Relaxed crystal structures

Y2Pd5Ga3 (Cmc21), relaxed in r2SCAN:
{"group": "Cmc2_1", "cell": {"a": 4.154, "b": 24.827, "c": 6.746}, "sites": [["Y", "4a", 0, 0.0263, 0], ["Y", "4a", 0, 0.3243, 0.0467], ["Pd", "4a", 0, 0.0975, 0.6244], ["Pd", "4a", 0, 0.1964, 0.87], ["Pd", "4a", 0, 0.2268, 0.2944], ["Pd", "4a", 0, 0.3814, 0.4574], ["Pd", "4a", 0, 0.4417, 0.8176], ["Ga", "4a", 0, 0.1265, 0.2273], ["Ga", "4a", 0, 0.2829, 0.5961], ["Ga", "4a", 0, 0.4563, 0.1904]]}

YGa2Al2 (I4/mmm), relaxed in r2SCAN:
{"group": "I4/mmm", "cell": {"a": 4.132, "c": 11.035}, "sites": [["Y", "2a", 0, 0, 0], ["Al", "4d", 0, 0.5, 0.25], ["Ga", "4e", 0, 0, 0.3898]]}

Y2Zn15Ga2 (R-3m), relaxed in r2SCAN:
{"group": "R-3m", "cell": {"a": 8.954, "c": 12.857}, "sites": [["Y", "6c", 0, 0, 0.3343], ["Ga", "6c", 0, 0, 0.0986], ["Zn", "9d", 0.5, 0, 0.5], ["Zn", "18f", 0.3066, 0, 0], ["Zn", "18h", 0.4944, 0.5056, 0.1562]]}

Y2GaPb5 (P4/mmm), relaxed in r2SCAN:
{"group": "P4/mmm", "cell": {"a": 4.778, "c": 9.511}, "sites": [["Y", "1a", 0, 0, 0], ["Y", "1b", 0, 0, 0.5], ["Ga", "1c", 0.5, 0.5, 0], ["Pb", "1d", 0.5, 0.5, 0.5], ["Pb", "4i", 0, 0.5, 0.24]]}

Pr8YGa (P4/mmm), relaxed in r2SCAN:
{"group": "P4/mmm", "cell": {"a": 3.786, "c": 24.023}, "sites": [["Ga", "1a", 0, 0, 0], ["Pr", "2h", 0.5, 0.5, 0.0753], ["Pr", "2g", 0, 0, 0.184], ["Pr", "2h", 0.5, 0.5, 0.2907], ["Pr", "2g", 0, 0, 0.3974], ["Y", "1d", 0.5, 0.5, 0.5]]}

Pr8YGa (P4/mmm), relaxed in PBEsol:
{"group": "P4/mmm", "cell": {"a": 3.643, "c": 24.1}, "sites": [["Ga", "1a", 0, 0, 0], ["Pr", "2h", 0.5, 0.5, 0.0752], ["Pr", "2g", 0, 0, 0.1843], ["Pr", "2h", 0.5, 0.5, 0.2902], ["Pr", "2g", 0, 0, 0.3962], ["Y", "1d", 0.5, 0.5, 0.5]]}

Pr8YGa (P-3m1), relaxed in r2SCAN:
{"group": "P-3m1", "cell": {"a": 3.767, "c": 28.778}, "sites": [["Ga", "1a", 0, 0, 0], ["Pr", "2d", "1/3", "2/3", 0.0771], ["Pr", "2d", "2/3", "1/3", 0.1851], ["Pr", "2c", 0, 0, 0.29], ["Pr", "2d", "1/3", "2/3", 0.3965], ["Y", "1b", 0, 0, 0.5]]}

Pr6YGa (P4/mmm), relaxed in r2SCAN:
{"group": "P4/mmm", "cell": {"a": 3.74, "c": 19.481}, "sites": [["Ga", "1a", 0, 0, 0], ["Pr", "2h", 0.5, 0.5, 0.0939], ["Pr", "2g", 0, 0, 0.2327], ["Pr", "2h", 0.5, 0.5, 0.368], ["Y", "1b", 0, 0, 0.5]]}

Nd6YGa (P4/mmm), relaxed in r2SCAN:
{"group": "P4/mmm", "cell": {"a": 3.704, "c": 19.326}, "sites": [["Ga", "1a", 0, 0, 0], ["Nd", "2h", 0.5, 0.5, 0.0939], ["Nd", "2g", 0, 0, 0.2326], ["Nd", "2h", 0.5, 0.5, 0.3669], ["Y", "1b", 0, 0, 0.5]]}

Y2Cd14Ga3 (R-3m), relaxed in PBEsol:
{"group": "R-3m", "cell": {"a": 9.786, "c": 14.404}, "sites": [["Y", "6c", 0, 0, 0.3305], ["Cd", "6c", 0, 0, 0.1017], ["Ga", "9d", 0.5, 0, 0.5], ["Cd", "18f", 0.3015, 0, 0], ["Cd", "18h", 0.4955, 0.5045, 0.1489]]}

Y2GaPb5 (P4/mmm), relaxed in r2SCAN:
{"group": "P4/mmm", "cell": {"a": 6.772, "c": 4.745}, "sites": [["Ga", "1a", 0, 0, 0], ["Pb", "1c", 0.5, 0.5, 0], ["Y", "2f", 0, 0.5, 0], ["Pb", "4k", 0.243, 0.243, 0.5]]}

Y5Ga2Pb13 (Pm), no spin, relaxed in r2SCAN:
{"group": "Pm", "cell": {"a": 10.778, "b": 4.739, "c": 10.777, "beta": 89.78}, "sites": [["Y", "1a", 0, 0, 0], ["Y", "1a", 0.3967, 0, 0.7827], ["Y", "1a", 0.7728, 0, 0.5925], ["Y", "1a", 0.2233, 0, 0.3923], ["Y", "1a", 0.5739, 0, 0.2189], ["Ga", "1a", 0.4905, 0, 0.4943], ["Ga", "1b", 0.3993, 0.5, 0.3069], ["Pb", "1a", 0.2977, 0, 0.096], ["Pb", "1a", 0.692, 0, 0.907], ["Pb", "1a", 0.0909, 0, 0.6894], ["Pb", "1a", 0.896, 0, 0.3006], ["Pb", "1b", 0.1962, 0.5, 0.8908], ["Pb", "1b", 0.5889, 0.5, 0.6966], ["Pb", "1b", -0.0063, 0.5, 0.4948], ["Pb", "1b", 0.7919, 0.5, 0.105], ["Pb", "1b", 0.1038, 0.5, 0.2016], ["Pb", "1b", 0.4917, 0.5, 0.0055], ["Pb", "1b", 0.8918, 0.5, 0.7965], ["Pb", "1b", 0.3051, 0.5, 0.5838], ["Pb", "1b", 0.6752, 0.5, 0.4015]]}

Y5Ga2Pb13 (Pm), relaxed in r2SCAN:
{"group": "Pm", "cell": {"a": 10.778, "b": 4.739, "c": 10.777, "beta": 89.78}, "sites": [["Y", "1a", 0, 0, 0], ["Y", "1a", 0.3967, 0, 0.7827], ["Y", "1a", 0.7728, 0, 0.5925], ["Y", "1a", 0.2233, 0, 0.3923], ["Y", "1a", 0.5739, 0, 0.2189], ["Ga", "1a", 0.4905, 0, 0.4943], ["Ga", "1b", 0.3993, 0.5, 0.3069], ["Pb", "1a", 0.2977, 0, 0.096], ["Pb", "1a", 0.692, 0, 0.9071], ["Pb", "1a", 0.0909, 0, 0.6894], ["Pb", "1a", 0.896, 0, 0.3006], ["Pb", "1b", 0.1962, 0.5, 0.8908], ["Pb", "1b", 0.5889, 0.5, 0.6966], ["Pb", "1b", 0.9937, 0.5, 0.4948], ["Pb", "1b", 0.7919, 0.5, 0.105], ["Pb", "1b", 0.1038, 0.5, 0.2016], ["Pb", "1b", 0.4917, 0.5, 0.0055], ["Pb", "1b", 0.8918, 0.5, 0.7966], ["Pb", "1b", 0.3051, 0.5, 0.5838], ["Pb", "1b", 0.6752, 0.5, 0.4015]]}

Y5Ga2Pb13 (P2/m), relaxed in r2SCAN:
{"group": "P2/m", "cell": {"a": 10.766, "b": 4.739, "c": 10.787, "beta": 89.77}, "sites": [["Y", "1a", 0, 0, 0], ["Y", "2m", 0.4149, 0, 0.7929], ["Y", "2m", 0.7804, 0, 0.6075], ["Ga", "2n", 0.5993, 0.5, 0.703], ["Pb", "1g", 0.5, 0, 0.5], ["Pb", "2m", 0.3025, 0, 0.0984], ["Pb", "2m", 0.101, 0, 0.6946], ["Pb", "1f", 0, 0.5, 0.5], ["Pb", "1e", 0.5, 0.5, 0], ["Pb", "2n", 0.2019, 0.5, 0.8941], ["Pb", "2n", 0.1068, 0.5, 0.2016], ["Pb", "2n", 0.3098, 0.5, 0.5948]]}

Y5Ga2Pb13 (I4/m), no spin, relaxed in r2SCAN:
{"group": "I4/m", "cell": {"a": 15.177, "c": 9.56}, "sites": [["Y", "16i", 0.1912, 0.0951, 0.2277], ["Y", "4d", 0, 0.5, 0.25], ["Ga", "8h", 0.1428, 0.9516, 0], ["Pb", "8h", 0.4516, 0.8435, 0], ["Pb", "8h", 0.7489, 0.7464, 0], ["Pb", "8h", 0.0478, 0.6504, 0], ["Pb", "8h", 0.353, 0.5499, 0], ["Pb", "4e", 0, 0, 0.226], ["Pb", "16i", 0.2971, 0.8985, 0.2441]]}

Y5Ga2Pb13 (P4/mmm), relaxed in r2SCAN:
{"group": "P4/mmm", "cell": {"a": 4.74, "c": 24.468}, "sites": [["Ga", "2f", 0, 0.5, 0], ["Y", "2g", 0, 0, 0.0824], ["Pb", "2h", 0.5, 0.5, 0.0836], ["Pb", "4i", 0, 0.5, 0.1889], ["Y", "2g", 0, 0, 0.2939], ["Pb", "2h", 0.5, 0.5, 0.2912], ["Pb", "4i", 0, 0.5, 0.3964], ["Y", "1b", 0, 0, 0.5], ["Pb", "1d", 0.5, 0.5, 0.5]]}

Y5Ga2Pb13 (Pmm2), relaxed in r2SCAN:
{"group": "Pmm2", "cell": {"a": 4.578, "b": 4.723, "c": 25.882}, "sites": [["Ga", "1d", 0.5, 0.5, 0.0252], ["Y", "1a", 0, 0, 0.0494], ["Pb", "1b", 0, 0.5, 0.1367], ["Pb", "1c", 0.5, 0, 0.139], ["Y", "1a", 0, 0, 0.2363], ["Pb", "1d", 0.5, 0.5, 0.2357], ["Pb", "1b", 0, 0.5, 0.3362], ["Pb", "1c", 0.5, 0, 0.3353], ["Y", "1a", 0, 0, 0.4294], ["Pb", "1d", 0.5, 0.5, 0.443], ["Pb", "1b", 0, 0.5, 0.5399], ["Pb", "1c", 0.5, 0, 0.5373], ["Pb", "1a", 0, 0, 0.6558], ["Pb", "1d", 0.5, 0.5, 0.6536], ["Y", "1c", 0.5, 0, 0.7656], ["Pb", "1b", 0, 0.5, 0.7513], ["Pb", "1a", 0, 0, 0.8558], ["Pb", "1d", 0.5, 0.5, 0.8578], ["Y", "1c", 0.5, 0, 0.9429], ["Ga", "1b", 0, 0.5, 0.9672]]}

Y5Ga2Pb11 (Cmmm), no spin, relaxed in r2SCAN:
{"group": "Cmmm", "cell": {"a": 4.578, "b": 45.328, "c": 4.767}, "sites": [["Y", "2a", 0, 0, 0], ["Pb", "2c", 0.5, 0, 0.5], ["Pb", "4j", 0, 0.0568, 0.5], ["Pb", "4i", 0, 0.4432, 0], ["Y", "4i", 0, 0.1147, 0], ["Pb", "4j", 0, 0.3853, 0.5], ["Pb", "4j", 0, 0.1705, 0.5], ["Pb", "4i", 0, 0.331, 0], ["Y", "4i", 0, 0.2196, 0], ["Ga", "4j", 0, 0.2663, 0.5]]}

YGaPb8 (Cmmm), relaxed in r2SCAN:
{"group": "Cmmm", "cell": {"a": 4.565, "b": 26.642, "c": 4.809}, "sites": [["Y", "2a", 0, 0, 0], ["Ga", "2c", 0.5, 0, 0.5], ["Pb", "4j", 0, 0.0882, 0.5], ["Pb", "4i", 0, 0.4068, 0], ["Pb", "4i", 0, 0.2046, 0], ["Pb", "4j", 0, 0.3072, 0.5]]}
